Relaxed structures: amorphous W58B17Fe15Cu10

A learned potential made each cell by melting and quenching, and DFT then relaxed it at 0 K.

A cell of the glass, with its volume free (B16Cu10Fe15W57), relaxed in r2SCAN:
98
Lattice="10.9518 0 0 0 10.9518 0 0 0 10.9518" pbc="T T T"
B 6.752 2.592 0.282
Fe 10.586 4.949 0.27
Fe 2.907 5.603 0.351
W 6.488 7.776 0.42
Fe 8.162 4.085 0.479
W 0.836 7.113 0.544
B 4.157 4.085 0.61
Cu 6.314 0.112 0.704
W 3.529 10.87 0.723
W 1.871 3.3 0.754
W 0.841 0.68 1.149
B 9.483 0.478 1.194
B 7.375 5.793 1.299
Cu 10.145 9.219 1.423
B 8.399 8.051 1.629
Cu 1.866 9.222 1.631
W 10.032 3.019 1.924
W 5.063 5.916 1.921
W 5.641 3.248 2.061
Fe 3.469 1.987 2.17
W 4.753 8.941 2.232
W 7.769 1.611 2.261
W 9.534 6.179 2.265
Cu 7.535 9.81 2.375
W 1.044 5.081 2.623
W 2.805 7.014 2.592
W 6.963 7.225 3.142
Cu 2.642 10.891 3.126
W 5.267 0.493 3.185
W 7.79 4.355 3.201
Cu 0.526 8.126 3.222
W 9.997 0.223 3.347
W 1.127 2.253 3.403
W 3.426 4.134 3.441
B 4.707 7.288 3.841
W 9.024 8.494 4.157
B 10.433 6.697 4.255
W 10.257 4.441 4.534
B 8.629 6.107 4.512
Cu 7.5 0.055 4.557
W 3.032 8.868 4.582
W 8.888 2.209 4.745
W 6.007 2.54 4.73
W 5.755 5.329 4.705
W 5.826 9.084 4.771
Cu 1.117 10.745 4.865
Cu 1.515 6.591 4.994
W 3.165 1.624 5.092
Fe 1.615 4.025 5.277
B 5.434 0.487 5.504
Fe 0.206 8.714 5.644
Fe 7.379 7.18 5.8
W 0.272 1.959 5.903
W 3.93 4.123 6.145
W 4.128 7.002 6.075
W 7.992 4.432 6.25
W 9.555 10.837 6.151
W 9.969 6.556 6.437
B 8.993 8.505 6.364
Fe 7.097 1.439 6.713
B 5.957 3.455 6.839
W 4.432 9.833 6.772
B 5.909 7.961 6.972
W 7.347 9.712 7.142
Fe 2.082 0.03 7.177
Fe 10.796 4.295 7.289
W 4.569 1.672 7.42
W 1.971 5.654 7.417
W 1.994 8.332 7.454
W 1.975 2.84 7.638
W 5.994 5.623 7.633
W 9.201 2.305 7.737
W 10.166 9.12 8.121
Fe 0.097 0.651 8.237
W 7.939 7.291 8.283
B 8.798 0.112 8.469
Cu 3.953 6.633 8.8
W 6.773 3.071 8.909
Fe 5.597 8.483 8.934
W 6.317 0.225 9.005
W 10.842 6.709 9.002
W 8.893 4.829 9.067
W 3.762 4.006 9.212
W 3.77 10.328 9.185
B 2.05 6.986 9.531
Fe 1.316 4.759 9.618
W 2.039 1.372 9.757
W 10.722 2.785 9.909
W 1.42 9.323 9.926
W 8.093 9.481 10.089
W 5.975 5.323 10.329
B 10.216 8.534 10.328
Fe 10.343 10.806 10.288
W 8.436 1.461 10.45
W 4.701 2.058 10.567
B 5.322 9.597 10.683
Fe 8.891 6.872 10.839
W 3.656 8.006 10.943

A cell of the glass, with its volume free (B18Cu10Fe15W59), relaxed in r2SCAN:
102
Lattice="11.0462 0 0 0 11.0462 0 0 0 11.0462" pbc="T T T"
W 1.793 3.657 0.109
W 10.705 1.633 0.177
W 1.736 6.481 0.227
W 3.876 8.328 0.164
Fe 10.872 8.838 0.504
W 5.888 10.729 0.54
Cu 8.39 3.985 0.623
W 1.918 10.048 0.707
B 3.376 5.133 0.9
W 5.6 5.745 0.981
W 10.317 6.505 1.256
W 3.729 1.129 1.362
W 8.243 1.508 1.472
Fe 6.306 3.478 1.495
Cu 10.454 3.775 1.718
W 8.493 8.495 1.752
W 5.84 8.189 2.181
W 10.401 10.72 2.245
Fe 1.301 2.006 2.33
W 3.993 3.564 2.309
Fe 8.058 5.904 2.372
W 1.373 7.931 2.484
W 1.559 4.778 2.556
B 3.521 8.776 2.565
Fe 7.298 10.548 2.571
B 10.208 1.937 2.729
W 3.629 6.482 2.776
W 1.931 10.632 3.221
W 5.951 1.848 3.325
W 8.342 3.464 3.299
W 4.617 10.561 3.357
W 5.983 5.349 3.699
Fe 10.298 5.854 3.699
Fe 10.163 8.154 3.653
B 8.785 9.719 3.779
Cu 3.198 1.672 4.031
Fe 10.708 3.569 4.177
W 8.804 0.93 4.266
B 2.976 8.93 4.28
W 7.755 7.578 4.437
W 5.024 8.156 4.644
B 1.722 3.596 4.767
W 1.727 5.979 4.83
Cu 10.873 10.32 4.816
W 4.069 3.939 4.961
Cu 1.121 8.488 5.03
W 6.691 10.322 4.993
W 0.59 1.6 5.112
B 3.97 6.211 5.098
W 8.502 5.063 5.425
W 6.75 3.041 5.564
W 2.671 10.685 5.856
W 4.957 1.194 5.979
W 8.907 9.492 6.126
B 9.91 0.512 6.211
W 10.266 7.031 6.181
W 5.895 5.777 6.273
B 8.071 0.614 6.491
W 0.348 4.497 6.501
W 3.099 7.931 6.511
W 2.61 2.398 6.626
W 9.267 2.66 6.588
B 8.11 6.925 6.677
Cu 6.6 8.316 6.74
Cu 4.799 9.885 6.951
W 3.162 5.377 7.217
B 1.201 6.614 7.232
B 7.448 4.041 7.52
Cu 1.005 0.503 7.6
W 0.458 8.986 7.595
W 5.115 3.475 7.791
Fe 7.101 1.874 7.923
W 9.289 5.191 8.184
Fe 6.988 6.303 8.338
W 9.45 0.288 8.384
W 6.882 10.422 8.392
W 8.608 8.285 8.465
W 0.283 2.775 8.607
W 4.84 7.793 8.55
W 4.608 0.93 8.825
W 2.794 9.894 8.79
Fe 2.881 3.249 8.873
Fe 1.289 5.056 8.923
Cu 2.315 7.361 8.93
W 10.802 6.997 9.431
W 8.851 2.647 9.504
Fe 6.687 4.314 9.615
B 10.263 9.219 9.575
B 4.996 9.758 9.653
W 3.953 5.5 9.781
B 1.096 8.8 9.891
Fe 0.354 10.79 9.884
B 5.953 6.386 10
W 2.28 1.256 10.12
W 6.477 1.972 10.475
Cu 10.483 4.549 10.465
W 6.767 8.424 10.542
W 8.224 6.189 10.619
B 9.172 8.187 10.661
B 3.831 10.634 10.67
Fe 4.432 3.259 10.784
W 8.72 10.481 10.793

A cell of the glass, with its volume free (B16Cu10Fe15W57), relaxed in r2SCAN:
98
Lattice="10.9266 0 0 0 10.9266 0 0 0 10.9266" pbc="T T T"
W 3.809 1.304 0.442
W 4.33 7.836 0.384
W 2.185 9.741 0.448
W 1.244 3.443 0.491
W 9.418 2.736 0.748
W 7.622 4.693 0.658
B 0.577 5.698 0.683
Cu 6.941 7.685 0.733
W 6.791 1.538 0.821
W 9.473 7.121 0.857
Fe 1.628 7.426 0.881
Cu 10.292 9.565 0.94
W 0.72 0.903 1.023
W 3.046 5.393 1.154
Cu 7.758 9.902 1.413
W 5.115 3.61 1.64
W 5.077 10.093 1.727
Fe 9.946 4.94 1.916
Fe 5.467 6.191 2.136
Fe 9.214 0.724 2.319
B 4.857 1.337 2.363
W 2.557 2.615 2.774
W 3.474 7.907 2.851
W 2.829 10.745 2.856
W 10.692 2.882 2.992
W 7.749 3.248 2.969
W 7.788 6.105 3.014
W 0.832 8.512 3.001
W 1.113 5.642 3.141
B 10.075 6.736 3.081
Cu 6.484 8.501 3.2
W 9.126 8.78 3.197
W 6.846 0.514 3.562
B 5.969 4.684 3.637
W 3.719 4.944 3.669
Fe 5.088 2.549 3.915
W 0.447 0.468 3.957
B 9.157 10.833 4.172
Cu 9.814 4.759 4.602
W 5.296 6.764 4.844
B 6.884 2.534 4.911
B 10.343 9.435 4.911
W 4.784 9.657 4.919
Cu 2.889 1.154 5.016
B 3.251 3.201 4.974
Fe 2.615 7.202 5.04
Fe 7.843 7.435 5.11
W 9.101 1.961 5.166
W 1.012 3.034 5.239
Fe 7.447 4.686 5.229
W 10.699 7.196 5.255
W 1.823 9.533 5.473
W 7.782 9.953 5.624
Fe 2.356 5.068 5.764
B 9.9 10.87 5.831
W 5.128 4.083 5.898
W 5.544 1.042 5.969
B 8.739 6.052 6.202
B 6.199 8.336 6.264
W 0.814 0.834 6.89
B 10.4 2.617 6.942
Cu 7.101 2.659 6.988
W 4.075 8.268 7.139
W 3.5 0.041 7.165
W 6.464 6.181 7.177
W 3.181 2.845 7.266
W 1.45 7.213 7.336
W 10.399 9.205 7.254
W 8.981 4.186 7.439
W 0.645 4.501 7.523
Cu 8.046 8.155 7.475
W 8.885 0.798 7.762
W 3.802 5.69 7.804
Cu 9.947 6.593 7.769
W 6.243 10.125 7.772
Fe 1.851 9.546 8.349
Cu 5.714 3.977 8.415
W 5.296 1.491 8.908
B 1.629 3.419 9.085
Fe 5.946 7.921 9.115
W 10.593 2.27 9.235
W 2.199 1.203 9.348
B 7.309 0.554 9.36
Fe 2.788 7.704 9.381
W 7.84 2.832 9.507
W 8.024 6.434 9.497
W 4.112 9.922 9.531
W 10.878 10.552 9.534
Fe 1.607 5.56 9.717
W 0.182 7.813 9.809
W 8.5 9.102 9.78
W 3.623 3.682 9.975
W 10.054 4.906 10.016
B 3.532 5.988 9.998
W 5.577 5.621 10.441
B 5.82 3.22 10.491
Fe 6.296 10.105 10.491
Fe 8.907 0.513 10.691

A cell of the glass, with its volume free (B18Cu10Fe15W59), relaxed in r2SCAN:
102
Lattice="11.0773 0 0 0 11.0773 0 0 0 11.0773" pbc="T T T"
B 2.174 7.793 0.075
W 2.889 5.602 0.288
B 10.3 6.716 0.363
B 10.576 2.161 0.534
W 11.033 4.546 0.619
W 0.86 0.24 0.727
W 4.432 7.967 0.72
B 4.486 10.28 0.667
W 8.952 0.327 0.82
B 7.422 2.027 0.839
W 5.866 5.382 0.813
Fe 8.37 5.438 0.821
Cu 6.844 9.819 0.75
Fe 5.768 0.957 0.965
W 8.92 8.292 0.99
W 3.979 3.248 1.141
W 3.202 0.814 1.725
W 0.745 7.18 1.878
B 9.697 6.365 2.005
W 2.414 9.274 1.979
W 9.062 2.913 2.083
B 10.553 1.069 2.224
Cu 0.982 2.586 2.274
W 6.685 7.65 2.341
Cu 10.52 9.865 2.4
W 6.322 3.314 2.457
W 1.95 4.917 2.735
W 5.279 10.165 2.816
B 5.097 1.396 2.872
W 4.56 5.698 2.977
B 4.411 8.091 3.009
Fe 7.354 1.04 3.082
W 10.322 4.735 3.401
W 7.661 5.483 3.381
W 7.86 9.695 3.565
Fe 2.708 7.162 3.675
W 1.29 0.409 3.754
W 3.649 2.97 3.761
W 9.619 7.672 3.775
B 4.013 0.571 3.952
W 10.141 1.852 4.297
W 0.922 8.729 4.254
B 7.584 7.568 4.476
W 3.4 9.527 4.695
W 1.323 3.228 4.884
W 8.041 3.307 4.909
Cu 0.562 6.152 4.96
W 5.494 7.616 4.969
W 5.729 1.897 5.083
W 10.123 10.313 5.117
W 5.692 4.666 5.162
W 2.984 5.307 5.354
Cu 3.082 1.012 5.654
W 5.64 10.425 5.839
W 8.071 0.647 5.888
W 8.8 6.143 5.865
W 10.351 3.944 6.199
Fe 2.251 7.546 6.306
Fe 10.736 8.074 6.317
W 8.063 8.862 6.326
Fe 4.008 3.269 6.528
W 1.475 10.135 6.532
B 4.085 8.541 6.69
W 0.305 1.417 6.818
W 4.577 6.253 7.156
Cu 1.706 3.791 7.344
W 0.024 6.072 7.629
Fe 8.945 2.046 7.686
W 6.125 4.029 7.717
Fe 5.845 8.696 7.727
B 9.29 7.643 7.792
B 6.948 10.467 7.821
W 5.522 1.304 7.879
Cu 2.857 1.505 7.899
Cu 8.585 4.494 7.949
W 10.349 9.933 7.925
W 7.093 6.661 7.953
Cu 3.72 10.222 7.974
Fe 2.466 5.92 8.483
W 1.51 8.387 8.608
B 7.282 2.48 8.694
B 1.08 1.973 8.767
W 10.809 3.695 9.015
W 3.63 3.665 9.139
Fe 1.414 11.035 9.099
Fe 3.961 7.783 9.204
W 8.291 9.235 9.327
W 10.277 0.942 9.635
Fe 5.024 5.647 9.601
W 9.217 6.341 9.64
Fe 5.417 9.807 9.82
W 7.247 0.635 9.854
B 1.564 4.647 9.941
B 7.177 5.144 9.891
Fe 0.766 6.531 10.13
W 4.042 0.974 10.186
W 5.928 3.086 10.358
W 8.696 3.201 10.421
W 6.784 7.454 10.545
Cu 2.843 9.714 10.516
W 0.001 9.006 10.696
W 1.744 2.555 10.795

A cell of the glass, with its volume free (B16Cu10Fe15W57), relaxed in r2SCAN:
98
Lattice="10.965 0 0 0 10.965 0 0 0 10.965" pbc="T T T"
W 2.097 8.164 0.012
Fe 6.647 5.425 0.244
B 2.431 5.833 0.216
W 0.184 2.083 0.406
W 7.499 7.982 0.445
W 4.507 7.342 0.548
W 1.085 10.529 0.58
Cu 0.432 6.277 0.713
B 8.018 3.968 0.938
W 4.277 4.387 0.909
Fe 10.04 4.295 1.092
Fe 5.053 1.359 1.297
Cu 9.172 10.128 1.306
B 9.486 7.278 1.412
Fe 3.901 9.938 1.421
Cu 2.601 1.476 1.606
W 1.699 4.012 1.633
W 8.539 1.837 1.71
W 6.462 10.269 2.024
B 6.049 8.192 2.158
B 2.626 8.519 2.218
W 0.339 8.559 2.156
W 2.702 6.318 2.444
W 6.502 3.504 2.584
W 5.679 6.142 2.569
W 10.907 0.559 2.925
W 8.461 5.149 2.917
W 10.664 3.265 3.117
W 8.184 8.001 3.126
B 4.591 10.838 3.207
W 10.783 6.302 3.326
W 3.969 3.619 3.387
Fe 4.44 8.499 3.436
W 2.33 10.402 3.376
Fe 1.91 2.169 3.848
W 8.383 10.565 3.823
W 6.141 1.314 3.928
B 6.527 5.301 4.427
W 8.646 2.163 4.473
W 1.513 4.788 4.592
W 2.043 7.808 4.575
W 4.134 5.898 4.72
B 9.228 6.954 4.791
W 10.541 8.987 4.755
B 10.192 0.335 4.896
B 7.78 4.175 4.877
Cu 6.288 7.346 4.932
W 3.76 0.983 5.112
W 5.96 9.935 5.139
Fe 9.852 4.595 5.183
B 3.36 9.658 5.276
Cu 5.816 3.741 5.508
W 0.211 2.154 5.715
W 1.289 10.696 5.956
W 3.273 3.508 6.085
Fe 4.17 8.016 6.123
W 8.242 8.658 6.147
W 10.835 6.703 6.311
W 7.927 5.841 6.36
W 6.236 1.462 6.649
W 9.194 0.238 6.751
W 8.476 3.2 6.998
Fe 1.927 8.471 6.961
W 2.655 6.046 7.102
W 0.774 4.171 7.18
W 5.356 6.014 7.156
B 6.837 10.388 7.209
W 4.065 10.38 7.329
Fe 6.081 8.453 7.47
W 10.5 9.117 7.726
W 2.48 1.553 7.784
B 0.386 0.419 7.902
W 4.927 3.524 8.129
Fe 9.763 5.018 8.305
B 2.679 3.856 8.373
Fe 10.596 2.256 8.472
W 8.693 7.222 8.494
B 6.97 2.811 8.59
Cu 8.009 1.164 8.708
Cu 7.229 4.891 8.802
Cu 3.745 8.146 8.81
Fe 1.574 9.868 8.887
W 0.823 6.891 8.951
W 5.443 0.892 9.105
W 7.806 9.561 9.119
Fe 6.117 7.085 9.432
W 3.84 5.526 9.528
B 1.194 0.95 9.555
W 10.045 0.069 9.75
W 1.007 4.336 9.86
W 8.967 3.194 10.027
W 3.351 0.01 10.248
W 3.227 2.614 10.226
Cu 5.505 9.516 10.38
W 10.239 8.418 10.487
Cu 9.045 5.906 10.646
W 6.372 2.852 10.746
Fe 7.348 0.348 10.916

A cell of the glass, with its volume free (B18Cu10Fe15W59), relaxed in r2SCAN:
102
Lattice="11.0761 0 0 0 11.0761 0 0 0 11.0761" pbc="T T T"
W 7.553 9.318 0.119
W 4.366 10.121 0.077
W 3.431 4.866 0.298
Fe 3.776 7.441 0.291
B 9.767 2.972 0.373
Cu 10.511 10.211 0.39
Fe 6.155 4.654 0.605
B 4.178 1.129 0.818
B 0.014 1.936 0.793
W 2.266 2.255 0.814
W 0.631 4.294 0.907
Cu 8.746 5.095 0.991
W 6.154 7.243 1.1
W 1.905 9.213 1.15
W 6.226 0.352 1.52
W 7.689 2.619 1.6
Cu 10.601 6.516 1.798
W 4.695 2.951 2.028
Fe 8.455 7.874 2.125
W 8.731 10.673 2.17
W 0.892 0.485 2.313
B 6.809 9.147 2.338
Fe 9.912 2.047 2.412
W 2.054 6.88 2.359
W 4.345 8.801 2.55
Fe 2.453 4.15 2.641
Fe 4.475 5.803 2.581
W 3.63 0.286 2.836
Cu 7.179 5.535 2.788
W 10.767 8.891 2.802
B 2.461 2.156 3.092
Cu 0.272 5.155 3.391
B 5.711 1.625 3.484
Cu 9.069 4.097 3.492
Cu 6.603 3.462 3.843
Fe 7.939 1.328 3.917
Fe 0.616 2.847 3.935
W 6.062 10.548 3.948
W 6.397 7.61 4.121
W 9.385 6.846 4.159
W 1.765 9.485 4.188
W 10.42 0.219 4.374
W 8.348 9.418 4.437
B 9.674 2.364 4.613
W 4.035 2.986 4.656
W 3.521 7.447 4.698
W 2.346 5.098 4.853
W 5.409 5.382 4.966
W 2.009 1.125 5.065
Fe 0.767 7.079 5.056
Fe 7.903 5.444 5.263
W 3.819 10.335 5.593
Cu 5.964 1.363 5.665
W 10.564 4.385 5.678
W 7.976 3.049 5.983
W 10.353 8.911 5.969
B 0.685 10.672 6.146
Fe 8.424 0.362 6.217
B 10.074 6.571 6.29
W 6.389 9.667 6.421
W 10.77 1.804 6.586
Cu 1.743 3.312 6.628
B 2.561 6.76 6.591
B 5.705 3.426 6.895
W 7.801 7.471 6.851
W 4.688 7.748 6.986
W 1.887 8.806 7.048
W 3.798 4.901 7.054
W 3.926 2.085 7.156
Fe 6.42 5.362 7.172
W 8.993 5.009 7.636
W 0.897 5.832 7.603
W 1.91 0.483 7.837
B 0.024 3.738 7.947
B 7.169 3.689 8.001
Fe 8.869 1.902 8.158
W 4.672 10.562 8.234
W 6.423 1.56 8.254
W 10.07 7.6 8.35
W 10.548 10.709 8.263
W 7.884 10.293 8.462
B 5.387 6.283 8.558
Fe 3.34 6.49 9.077
W 2.154 3.92 9.229
W 5.187 4.091 9.176
B 8.106 8.209 9.209
W 5.812 8.397 9.377
Fe 3.126 8.942 9.351
W 3.502 1.576 9.647
W 0.036 2.185 9.644
W 7.494 6.104 9.681
W 0.748 8.886 9.71
B 9.463 9.379 9.803
W 10.319 4.903 9.881
B 6.35 10.94 10.042
W 8.039 3.447 10.054
B 5.194 6.164 10.323
Cu 1.513 0.116 10.514
W 8.535 0.838 10.596
W 1.291 6.573 10.658
W 5.808 2.138 10.791
W 9.536 7.467 10.943
